Relaxed structures from a DFT study of a proton bound to O at the head-to-tail 90° domain wall on (011) in polar orthorhombic (Pca21) HfO2

They can include metastable forms and reference structures, such as a clean host or a free molecule. Learned potentials proposed many of the starting structures, and made any amorphous part.

The defect with the wall at one place (HHf88O176, charge +1), relaxed in r2SCAN+rVV10:
265
Lattice="7.1141 5.2312 0 0 10.4624 0 3.5564 -0.0795 39.3342" pbc="T T T"
O 1.451 3.37 0.286
O 1.451 8.602 0.286
O 4.874 3.731 0.761
O 1.612 6.057 0.816
O 4.874 8.962 0.762
O 1.612 11.289 0.817
Hf 6.692 7.954 0.872
Hf 6.692 13.185 0.871
Hf 3.174 2.466 0.968
O 5.048 6.368 1.009
Hf 3.174 7.697 0.968
O 5.048 11.599 1.009
O 6.792 9.686 2.124
O 6.792 14.918 2.123
O 2.957 4.054 2.498
O 2.957 9.285 2.498
Hf 4.843 5.036 2.626
O 7.169 7.098 2.619
Hf 4.843 10.267 2.626
O 7.169 12.329 2.619
Hf 1.338 5.396 2.779
O 3.198 6.65 2.773
Hf 1.338 10.627 2.779
O 3.198 11.881 2.774
O 4.963 8.535 3.863
O 4.963 13.767 3.863
O 1.152 3.803 4.339
O 1.152 9.034 4.339
Hf 3.005 2.769 4.415
O 5.438 5.916 4.351
Hf 3.006 8.001 4.415
O 5.438 11.147 4.352
O 1.425 1.205 4.623
O 1.425 6.436 4.623
Hf 6.658 7.669 4.564
Hf 6.658 12.9 4.564
O 3.18 4.513 5.626
O 3.18 9.744 5.626
O 3.671 7.137 6.12
O 6.46 9.235 6.125
O 3.67 12.368 6.12
O 6.46 14.466 6.125
Hf 1.204 5.046 6.199
Hf 1.204 10.277 6.199
Hf 4.868 5.382 6.325
Hf 4.868 10.614 6.325
O 6.735 6.609 6.406
O 6.735 11.84 6.406
O 1.384 3.302 7.416
O 1.384 8.533 7.416
O 4.672 3.814 7.899
O 1.888 5.907 7.9
O 4.672 9.045 7.899
O 1.888 11.138 7.901
Hf 6.519 7.994 7.982
Hf 6.519 13.225 7.982
Hf 3.079 2.437 8.104
Hf 3.079 7.669 8.104
O 4.941 6.434 8.184
O 4.941 11.665 8.184
O 6.705 4.485 9.242
O 6.705 9.716 9.243
O 2.893 4 9.68
O 7.205 7.114 9.677
O 2.893 9.231 9.68
O 7.205 12.345 9.677
Hf 4.722 5.055 9.758
Hf 4.722 10.286 9.758
Hf 1.301 5.363 9.884
Hf 1.301 10.595 9.883
O 3.133 6.62 9.957
O 3.133 11.851 9.957
O 4.893 3.335 11.028
O 4.893 8.567 11.028
O 1.186 3.773 11.468
O 5.322 5.968 11.453
O 1.185 9.004 11.467
O 5.323 11.199 11.453
Hf 2.964 2.712 11.567
Hf 6.624 7.705 11.638
Hf 2.964 7.943 11.568
Hf 6.624 12.936 11.638
O 1.359 1.148 11.746
O 1.359 6.379 11.746
O 3.155 4.362 13.046
O 3.154 9.594 13.044
O 6.491 4.076 13.115
O 6.492 9.309 13.115
O 3.517 1.777 13.291
O 3.517 7.008 13.291
Hf 8.264 15.507 13.35
Hf 4.885 5.35 13.444
O 6.597 6.697 13.444
Hf 8.265 10.277 13.351
Hf 4.885 10.58 13.442
O 6.598 11.927 13.445
O 1.366 3.333 14.633
O 1.365 8.565 14.635
O 5.051 3.677 15.105
O 8.324 6.014 15.133
O 5.05 8.905 15.102
O 8.334 11.248 15.134
Hf 3.238 2.675 15.171
Hf 3.236 7.901 15.173
O 4.88 6.31 15.314
Hf 6.755 7.658 15.261
O 4.88 11.542 15.313
Hf 6.754 12.892 15.261
O 3.135 4.402 16.468
O 3.134 9.633 16.462
O 6.962 4.019 16.834
O 6.963 9.247 16.83
O 2.764 1.821 16.935
Hf 5.079 4.997 16.933
O 2.773 7.048 16.941
Hf 5.082 10.222 16.921
Hf 8.588 5.353 17.076
O 6.72 6.62 17.082
Hf 8.587 10.584 17.079
O 6.724 11.85 17.08
O 4.961 3.272 18.207
O 4.96 8.505 18.21
O 4.492 5.876 18.68
Hf 6.914 7.954 18.719
O 8.762 8.988 18.671
O 4.486 11.112 18.661
Hf 6.917 13.19 18.715
O 8.766 14.218 18.671
Hf 3.258 2.404 18.863
O 8.487 6.383 18.932
Hf 3.264 7.623 18.871
O 8.492 11.616 18.935
O 6.739 4.461 19.97
O 6.739 9.698 19.954
O 6.25 7.088 20.445
O 6.256 12.326 20.44
O 3.452 3.966 20.456
O 3.453 9.192 20.456
Hf 8.708 10.233 20.509
Hf 8.714 15.46 20.501
Hf 5.045 5.335 20.634
Hf 5.044 10.577 20.59
O 3.171 1.343 20.712
O 3.17 6.57 20.729
O 8.523 8.479 21.724
O 8.523 13.713 21.745
O 5.237 3.76 22.242
O 8.025 5.851 22.228
O 5.258 8.99 22.211
O 8.007 11.087 22.238
Hf 3.38 2.716 22.294
Hf 3.382 7.951 22.297
Hf 6.844 7.586 22.407
Hf 6.826 12.848 22.411
O 4.964 6.376 22.511
O 4.967 11.61 22.472
O 3.19 4.461 23.536
O 3.208 9.712 23.512
Hf 5.253 10.187 23.948
O 2.679 1.871 24.013
O 7.03 3.933 24.023
O 2.683 7.088 24.006
O 7.061 9.147 23.982
Hf 5.178 4.987 24.079
Hf 8.608 5.343 24.193
Hf 8.615 10.576 24.199
O 6.747 6.552 24.296
O 6.713 11.768 24.308
O 4.971 3.197 25.303
O 4.965 8.496 25.257
O 4.398 11.015 25.749
O 4.478 5.853 25.787
O 8.785 9.025 25.802
O 8.848 14.255 25.786
Hf 6.934 7.954 25.869
H 3.78 10.28 25.912
Hf 6.977 13.194 25.872
Hf 3.227 2.47 25.999
Hf 3.286 7.588 25.984
O 8.549 6.399 26.076
O 8.535 11.633 26.069
O 6.766 4.484 27.059
O 6.738 9.723 27.06
O 3.52 9.227 27.539
O 3.471 3.985 27.567
O 6.252 7.103 27.572
O 6.243 12.322 27.562
Hf 8.734 5.018 27.666
Hf 8.723 10.257 27.665
O 3.256 1.356 27.83
Hf 5.067 5.351 27.785
O 3.208 6.584 27.856
Hf 5.111 10.583 27.902
O 8.541 8.484 28.826
O 8.555 13.715 28.822
O 5.275 3.793 29.337
Hf 3.408 2.746 29.439
O 8.049 5.88 29.35
Hf 3.416 7.969 29.444
O 5.287 9.031 29.363
O 8.01 11.104 29.35
O 4.998 6.416 29.639
Hf 6.859 7.626 29.575
Hf 6.858 12.879 29.578
O 5.002 11.66 29.682
O 3.214 4.504 30.602
O 3.224 9.736 30.603
O 7.065 3.966 31.119
O 9.819 7.118 31.127
O 7.066 9.191 31.133
O 9.82 12.346 31.119
Hf 5.2 5.02 31.221
Hf 5.208 10.247 31.255
Hf 8.648 5.357 31.355
O 6.786 6.571 31.422
Hf 8.639 10.585 31.355
O 6.792 11.809 31.428
O 5.008 3.263 32.396
O 5.006 8.49 32.402
O 4.492 5.876 32.902
O 8.844 9.026 32.901
O 4.492 11.11 32.914
O 8.844 14.257 32.897
Hf 6.995 7.963 33.006
Hf 6.991 13.2 33.007
Hf 3.314 2.416 33.134
Hf 3.312 7.64 33.135
O 8.574 6.416 33.202
O 8.576 11.647 33.201
O 6.796 4.472 34.224
O 6.793 9.702 34.221
O 3.5 3.971 34.68
O 6.288 7.09 34.683
O 3.5 9.201 34.679
O 6.29 12.321 34.682
Hf 8.781 5.029 34.786
Hf 8.779 10.26 34.785
Hf 5.087 5.336 34.912
Hf 5.088 10.567 34.919
O 3.262 1.357 34.975
O 3.262 6.587 34.974
O 8.602 8.527 36.008
O 8.604 13.758 36.008
O 5.2 3.745 36.463
O 8.172 5.94 36.462
O 5.2 8.977 36.465
O 8.17 11.171 36.462
Hf 3.417 2.686 36.597
Hf 3.418 7.917 36.596
Hf 6.873 7.678 36.666
Hf 6.874 12.91 36.666
O 5.03 6.357 36.764
O 5.031 11.59 36.767
O 10.336 9.582 38.02
O 10.336 14.813 38.02
O 7.006 4.063 38.095
O 7.006 9.294 38.096
O 9.968 6.986 38.308
O 9.967 12.217 38.308
Hf 5.23 5.014 38.375
Hf 5.23 10.246 38.376
Hf 8.607 5.324 38.48
O 6.906 6.673 38.464
Hf 8.606 10.555 38.48
O 6.906 11.905 38.465

The defect with the wall at one place (HHf88O176, charge +1), relaxed in r2SCAN+rVV10:
265
Lattice="7.1141 5.2312 0 0 10.4624 0 3.5564 -0.0795 39.3342" pbc="T T T"
O 1.429 3.375 0.316
O 1.429 8.605 0.315
O 4.861 3.71 0.783
O 1.566 6.059 0.81
O 4.862 8.939 0.782
O 1.557 11.293 0.811
Hf 3.156 2.469 0.938
Hf 3.155 7.697 0.938
Hf 6.677 7.93 0.854
Hf 6.675 13.166 0.852
O 5.029 6.343 0.994
O 5.029 11.575 0.993
O 6.774 9.664 2.144
O 6.774 14.896 2.149
O 2.947 4.057 2.512
O 2.946 9.286 2.508
Hf 4.831 5.032 2.613
O 7.131 7.081 2.625
Hf 4.828 10.257 2.601
O 7.141 12.316 2.619
Hf 1.319 5.389 2.755
O 3.185 6.658 2.757
Hf 1.32 10.62 2.757
O 3.182 11.888 2.755
O 4.947 8.54 3.889
O 4.946 13.769 3.886
O 1.142 3.791 4.349
O 5.42 11.148 4.342
Hf 2.99 2.763 4.394
O 5.413 5.912 4.361
Hf 2.994 7.989 4.398
O 1.146 9.023 4.35
Hf 6.649 12.902 4.545
O 1.417 1.188 4.615
O 1.421 6.418 4.612
Hf 6.643 7.658 4.552
O 3.169 4.496 5.649
O 3.168 9.733 5.633
O 3.659 7.123 6.124
O 6.454 9.227 6.135
O 3.652 12.362 6.119
O 6.456 14.464 6.136
Hf 1.193 5.032 6.18
Hf 1.199 10.268 6.189
Hf 4.862 5.37 6.314
Hf 4.862 10.612 6.27
O 6.738 6.606 6.409
O 6.737 11.84 6.393
O 1.384 3.285 7.423
O 1.384 8.513 7.402
O 4.67 3.796 7.921
O 1.883 5.886 7.906
O 4.649 9.027 7.889
O 1.901 11.122 7.917
Hf 6.525 7.987 7.976
Hf 6.527 13.214 7.973
Hf 3.081 2.421 8.09
Hf 3.063 7.622 8.086
O 4.943 6.413 8.191
O 4.94 11.646 8.151
O 6.717 4.497 9.214
O 6.699 9.748 9.191
Hf 4.653 10.222 9.626
O 2.878 3.968 9.701
O 7.224 7.124 9.685
O 2.845 9.181 9.66
O 7.229 12.37 9.691
Hf 4.729 5.022 9.758
Hf 1.299 5.379 9.871
Hf 1.292 10.613 9.877
O 3.16 6.587 9.974
O 3.194 11.803 9.988
O 4.942 8.533 10.936
O 4.936 3.233 10.981
O 5.511 11.051 11.426
O 1.059 3.829 11.463
O 5.43 5.888 11.465
Hf 2.973 7.989 11.547
O 1.122 9.062 11.48
Hf 2.931 2.767 11.551
H 6.132 10.318 11.581
O 1.372 1.208 11.748
Hf 6.621 7.624 11.663
Hf 6.681 12.97 11.678
O 1.359 6.436 11.754
O 3.141 4.52 12.736
O 3.168 9.758 12.738
O 3.666 1.896 13.239
O 6.436 4.021 13.245
O 3.656 7.139 13.249
O 6.388 9.264 13.216
Hf 8.288 10.285 13.343
Hf 8.297 15.525 13.343
Hf 4.84 5.386 13.463
O 6.698 6.62 13.534
O 6.652 11.854 13.507
Hf 4.797 10.619 13.578
O 1.352 3.289 14.499
O 1.366 8.521 14.504
O 1.897 0.678 15.027
O 4.632 3.829 15.014
O 1.858 5.916 15.028
O 4.62 9.067 15.039
Hf 6.49 8.006 15.121
Hf 6.498 13.244 15.117
Hf 3.049 2.453 15.256
O 4.908 6.452 15.316
Hf 3.048 7.662 15.252
O 4.905 11.695 15.358
O 6.693 4.54 16.28
O 6.682 9.772 16.281
O 2.841 4.002 16.797
O 7.2 7.151 16.796
O 2.841 9.227 16.811
O 7.202 12.385 16.804
Hf 4.706 5.056 16.898
Hf 4.699 10.283 16.931
Hf 8.382 5.39 17.031
Hf 8.373 10.624 17.032
O 3.115 1.383 17.105
O 3.12 6.607 17.099
O 4.898 3.3 18.074
O 4.9 8.526 18.079
O 5.414 5.913 18.579
O 8.176 9.062 18.574
O 5.413 11.147 18.591
O 8.176 14.293 18.578
Hf 2.915 2.774 18.684
Hf 2.911 7.999 18.683
Hf 6.595 7.676 18.812
Hf 6.592 12.914 18.811
O 8.445 6.451 18.877
O 8.446 11.683 18.879
O 3.11 4.508 19.902
O 3.113 9.739 19.898
O 3.615 1.895 20.359
O 6.407 4.008 20.357
O 3.618 7.127 20.36
O 6.406 9.238 20.356
Hf 8.241 5.065 20.462
Hf 8.239 10.296 20.463
Hf 4.819 5.373 20.589
Hf 4.819 10.604 20.596
O 6.644 6.623 20.65
O 6.644 11.856 20.652
O 8.417 8.563 21.685
O 8.418 13.795 21.685
O 4.705 3.782 22.14
O 8.849 5.976 22.139
O 4.705 9.013 22.141
O 8.848 11.207 22.14
Hf 3.032 2.484 22.344
Hf 3.033 7.713 22.343
Hf 6.488 7.953 22.273
Hf 6.489 13.186 22.273
O 4.876 6.394 22.441
O 4.875 11.626 22.443
O 6.683 4.388 23.695
O 6.683 9.619 23.695
O 2.899 4.098 23.774
O 2.9 9.328 23.774
O 7.053 7.024 23.984
O 7.053 12.254 23.984
O 3.001 1.477 24.142
Hf 4.676 5.051 24.052
O 3.002 6.707 24.142
Hf 4.676 10.283 24.053
Hf 8.413 5.359 24.157
Hf 8.412 10.59 24.157
O 4.897 3.33 25.298
O 4.898 8.561 25.299
O 4.745 6.018 25.826
O 8.587 8.917 25.773
O 4.744 11.249 25.826
O 8.587 14.148 25.772
Hf 6.769 7.908 25.884
Hf 6.769 13.14 25.884
Hf 3.175 2.424 25.978
O 8.415 6.323 26.019
Hf 3.175 7.655 25.978
O 8.415 11.555 26.019
O 6.67 4.409 27.136
O 6.67 9.641 27.136
O 3.391 4.012 27.509
O 3.391 9.243 27.508
Hf 8.619 4.992 27.638
O 6.297 7.052 27.633
Hf 8.619 10.224 27.637
O 6.297 12.283 27.632
O 3.152 1.377 27.783
Hf 5.011 5.352 27.79
O 3.152 6.608 27.783
Hf 5.011 10.583 27.79
O 8.501 8.492 28.875
O 8.501 13.723 28.875
Hf 3.343 2.725 29.427
O 5.196 3.759 29.351
O 8.027 5.873 29.364
Hf 3.343 7.957 29.427
O 5.196 8.99 29.351
O 8.027 11.104 29.364
O 4.924 6.391 29.634
Hf 6.806 7.626 29.577
O 4.924 11.622 29.634
Hf 6.806 12.857 29.577
O 3.169 4.468 30.639
O 3.169 9.699 30.639
O 7.002 3.961 31.137
O 9.794 7.093 31.133
O 7.002 9.192 31.137
O 9.794 12.324 31.133
Hf 5.144 5.002 31.212
Hf 5.145 10.233 31.212
Hf 8.595 5.338 31.337
Hf 8.595 10.57 31.337
O 6.729 6.566 31.418
O 6.729 11.797 31.418
O 4.965 3.258 32.429
O 4.965 8.489 32.429
O 4.461 5.863 32.913
O 8.791 9.001 32.911
O 4.461 11.094 32.913
O 8.791 14.232 32.911
Hf 6.944 7.949 32.995
Hf 6.944 13.181 32.995
Hf 3.27 2.393 33.117
Hf 3.27 7.625 33.117
O 8.523 6.39 33.196
O 8.523 11.621 33.196
O 6.758 4.442 34.255
O 6.758 9.673 34.255
O 3.456 3.956 34.694
O 6.259 7.07 34.69
O 3.456 9.187 34.694
O 6.259 12.301 34.691
Hf 8.741 5.011 34.771
Hf 8.741 10.242 34.771
Hf 5.048 5.32 34.897
Hf 5.048 10.551 34.897
O 3.216 1.345 34.97
O 3.216 6.576 34.97
O 8.57 8.522 36.04
O 8.569 13.752 36.04
O 5.167 3.729 36.48
O 8.14 5.921 36.468
O 5.166 8.961 36.481
O 8.139 11.152 36.468
Hf 3.386 2.669 36.581
Hf 3.386 7.9 36.58
Hf 6.84 7.66 36.652
Hf 6.84 12.891 36.653
O 4.99 6.336 36.76
O 4.99 11.567 36.76
O 6.973 4.028 38.133
O 6.972 9.261 38.133
O 10.311 9.553 38.052
O 10.31 14.783 38.055
O 9.943 6.967 38.304
O 9.944 12.198 38.304
Hf 5.201 5.002 38.364
Hf 5.2 10.234 38.365
Hf 8.58 5.304 38.459
O 6.865 6.649 38.459
Hf 8.581 10.535 38.457
O 6.864 11.879 38.461

The defect with the wall at one place (HHf88O176, charge +1), relaxed in r2SCAN+rVV10:
265
Lattice="7.1141 5.2312 0 0 10.4624 0 3.5564 -0.0795 39.3342" pbc="T T T"
O 1.452 3.378 0.295
O 1.452 8.609 0.295
O 4.882 3.72 0.766
O 1.59 6.066 0.805
O 4.882 8.951 0.767
O 1.59 11.297 0.805
Hf 3.177 2.471 0.944
Hf 3.177 7.703 0.944
Hf 6.697 7.944 0.856
Hf 6.697 13.175 0.856
O 5.05 6.356 0.993
O 5.049 11.588 0.993
O 6.793 9.675 2.131
O 6.793 14.906 2.131
O 2.962 4.06 2.496
O 2.962 9.291 2.496
Hf 4.847 5.036 2.61
O 7.155 7.089 2.616
Hf 4.847 10.268 2.611
O 7.155 12.32 2.616
Hf 1.338 5.395 2.759
O 3.198 6.659 2.755
Hf 1.338 10.626 2.759
O 3.198 11.89 2.756
O 4.961 8.541 3.871
O 4.96 13.772 3.871
O 1.156 3.797 4.338
O 5.428 5.918 4.348
O 1.155 9.028 4.338
O 5.427 11.149 4.349
Hf 3.006 2.766 4.399
Hf 3.006 7.998 4.399
Hf 6.657 7.67 4.55
Hf 6.656 12.9 4.55
O 1.427 1.197 4.611
O 1.427 6.428 4.61
O 3.177 4.504 5.635
O 3.177 9.734 5.636
O 3.661 7.133 6.116
O 6.464 9.238 6.125
O 3.662 12.364 6.117
O 6.463 14.468 6.125
Hf 1.204 5.046 6.185
Hf 1.204 10.276 6.185
Hf 4.867 5.38 6.308
Hf 4.867 10.611 6.311
O 6.737 6.613 6.396
O 6.737 11.844 6.396
O 1.38 3.308 7.426
O 1.38 8.538 7.429
O 4.675 3.807 7.899
O 1.878 5.909 7.898
O 4.678 9.039 7.901
O 1.879 11.139 7.897
Hf 6.52 7.989 7.972
Hf 6.519 13.219 7.972
Hf 3.075 2.435 8.089
Hf 3.079 7.67 8.089
O 4.942 6.427 8.174
O 4.942 11.657 8.176
O 6.699 4.472 9.263
O 6.702 9.701 9.271
O 2.895 3.997 9.681
Hf 4.716 5.051 9.739
O 7.202 7.107 9.673
O 2.899 9.233 9.68
O 7.192 12.335 9.677
Hf 4.721 10.287 9.753
Hf 1.302 5.359 9.87
O 3.131 6.624 9.947
Hf 1.301 10.588 9.87
O 3.132 11.855 9.946
O 4.89 8.576 11.043
O 4.887 3.35 11.05
O 5.303 5.987 11.439
O 1.206 3.758 11.481
O 1.198 8.99 11.47
O 5.29 11.215 11.461
Hf 2.974 2.691 11.566
Hf 6.631 7.716 11.623
Hf 2.969 7.935 11.561
Hf 6.625 12.938 11.63
O 1.362 1.131 11.738
O 1.356 6.362 11.739
O 6.497 4.095 13.089
O 3.161 4.338 13.082
O 6.496 9.321 13.105
O 3.161 9.58 13.065
O 3.494 1.759 13.314
O 3.493 6.992 13.294
Hf 8.272 10.266 13.341
Hf 8.271 15.5 13.345
Hf 4.889 5.358 13.389
O 6.599 6.717 13.431
Hf 4.887 10.579 13.445
O 6.595 11.935 13.439
O 1.36 3.318 14.649
O 1.371 8.541 14.619
O 5.083 3.656 15.1
O 5.059 8.894 15.114
O 8.3 11.219 15.145
Hf 3.241 2.682 15.171
O 8.274 5.984 15.152
Hf 3.24 7.901 15.171
O 4.894 6.3 15.283
Hf 6.757 7.637 15.273
O 4.893 11.526 15.331
Hf 6.789 12.834 15.276
O 3.156 4.42 16.454
O 3.136 9.626 16.483
Hf 5.163 4.937 16.8
O 7.003 14.428 16.807
O 2.751 1.818 16.93
O 2.748 7.061 16.941
O 6.967 9.212 16.855
Hf 5.09 10.203 16.941
Hf 8.593 5.351 17.091
O 6.679 6.566 17.119
Hf 8.588 10.578 17.091
O 6.724 11.815 17.114
O 4.951 3.269 18.167
O 4.954 8.435 18.214
O 4.402 5.782 18.644
Hf 6.932 7.964 18.744
O 8.797 9.002 18.669
O 4.486 11.088 18.676
Hf 6.888 13.184 18.747
O 8.735 14.235 18.684
H 3.779 5.053 18.812
Hf 3.267 2.362 18.878
O 8.496 6.398 18.943
Hf 3.205 7.703 18.891
O 8.511 11.624 18.954
O 6.712 4.484 19.952
O 6.741 9.706 19.951
O 3.489 4.004 20.419
O 6.229 7.088 20.442
Hf 8.688 5.023 20.547
O 3.438 9.225 20.451
Hf 8.7 10.245 20.548
O 6.238 12.331 20.455
O 3.181 1.355 20.737
O 3.228 6.589 20.712
Hf 5.044 10.58 20.668
Hf 5.087 5.354 20.786
O 8.532 8.484 21.711
O 8.516 13.717 21.715
O 5.26 3.799 22.246
O 7.985 5.872 22.234
O 5.248 9.021 22.22
O 8.024 11.11 22.235
Hf 3.39 2.739 22.328
Hf 3.381 7.98 22.323
Hf 6.833 7.647 22.461
O 4.973 11.646 22.52
Hf 6.834 12.855 22.459
O 4.976 6.428 22.564
O 3.199 4.507 23.487
O 3.188 9.738 23.486
O 2.678 1.885 24.003
O 7.044 3.957 24.015
O 2.675 7.119 24.011
O 7.044 9.193 24.001
Hf 5.184 5.012 24.138
Hf 5.176 10.247 24.104
Hf 8.613 5.354 24.238
Hf 8.621 10.589 24.238
O 6.765 6.577 24.311
O 6.759 11.8 24.305
O 4.976 3.25 25.271
O 4.978 8.486 25.265
O 4.458 5.875 25.798
O 8.83 9.031 25.785
O 4.459 11.103 25.786
O 8.83 14.262 25.79
Hf 6.967 7.975 25.887
Hf 6.971 13.2 25.887
Hf 3.285 2.399 26.015
Hf 3.287 7.637 26.014
O 8.547 6.417 26.084
O 8.545 11.649 26.085
O 6.76 4.505 27.04
O 6.763 9.737 27.044
O 3.501 3.957 27.567
O 6.248 7.115 27.567
O 3.5 9.189 27.567
O 6.246 12.346 27.568
Hf 8.752 5.016 27.663
Hf 8.754 10.247 27.663
Hf 5.072 5.355 27.795
Hf 5.072 10.586 27.788
O 3.214 1.339 27.863
O 3.213 6.572 27.865
O 8.547 8.485 28.824
O 8.545 13.717 28.824
O 5.285 3.797 29.346
O 8.03 5.872 29.346
O 5.284 9.028 29.344
O 8.032 11.103 29.346
Hf 3.424 2.739 29.439
Hf 3.423 7.971 29.439
O 4.999 6.416 29.642
Hf 6.857 7.633 29.566
O 4.999 11.646 29.639
Hf 6.857 12.863 29.566
O 3.219 4.497 30.606
O 3.218 9.729 30.606
O 7.064 3.959 31.127
O 9.821 7.111 31.124
O 7.064 9.191 31.127
O 9.821 12.343 31.124
Hf 5.207 5.017 31.215
Hf 5.207 10.248 31.214
Hf 8.642 5.352 31.341
Hf 8.643 10.583 31.34
O 6.784 6.572 31.418
O 6.784 11.803 31.417
O 5.007 3.262 32.399
O 5.007 8.493 32.398
O 4.496 5.873 32.902
O 8.842 9.02 32.899
O 4.496 11.104 32.902
O 8.842 14.252 32.899
Hf 6.992 7.962 32.993
Hf 6.992 13.193 32.993
Hf 3.314 2.406 33.119
Hf 3.314 7.637 33.119
O 8.569 6.408 33.195
O 8.569 11.639 33.195
O 6.796 4.462 34.228
O 6.796 9.693 34.228
O 3.499 3.966 34.68
O 6.289 7.087 34.678
O 3.499 9.197 34.68
O 6.289 12.318 34.678
Hf 8.781 5.024 34.771
Hf 8.781 10.255 34.771
Hf 5.087 5.333 34.898
Hf 5.087 10.564 34.898
O 3.257 1.353 34.966
O 3.257 6.584 34.966
O 8.603 8.527 36.016
O 8.603 13.758 36.016
O 5.202 3.743 36.465
O 8.168 5.932 36.457
O 5.202 8.974 36.466
O 8.168 11.163 36.457
Hf 3.42 2.682 36.581
Hf 3.42 7.913 36.581
Hf 6.873 7.672 36.652
Hf 6.873 12.903 36.652
O 5.026 6.352 36.755
O 5.026 11.583 36.755
O 10.338 9.572 38.026
O 10.338 14.803 38.026
O 7.004 4.047 38.11
O 7.004 9.278 38.11
O 9.967 6.981 38.297
O 9.967 12.213 38.297
Hf 5.23 5.013 38.362
Hf 5.23 10.244 38.362
Hf 8.608 5.316 38.461
O 6.897 6.662 38.456
Hf 8.608 10.547 38.461
O 6.897 11.893 38.456
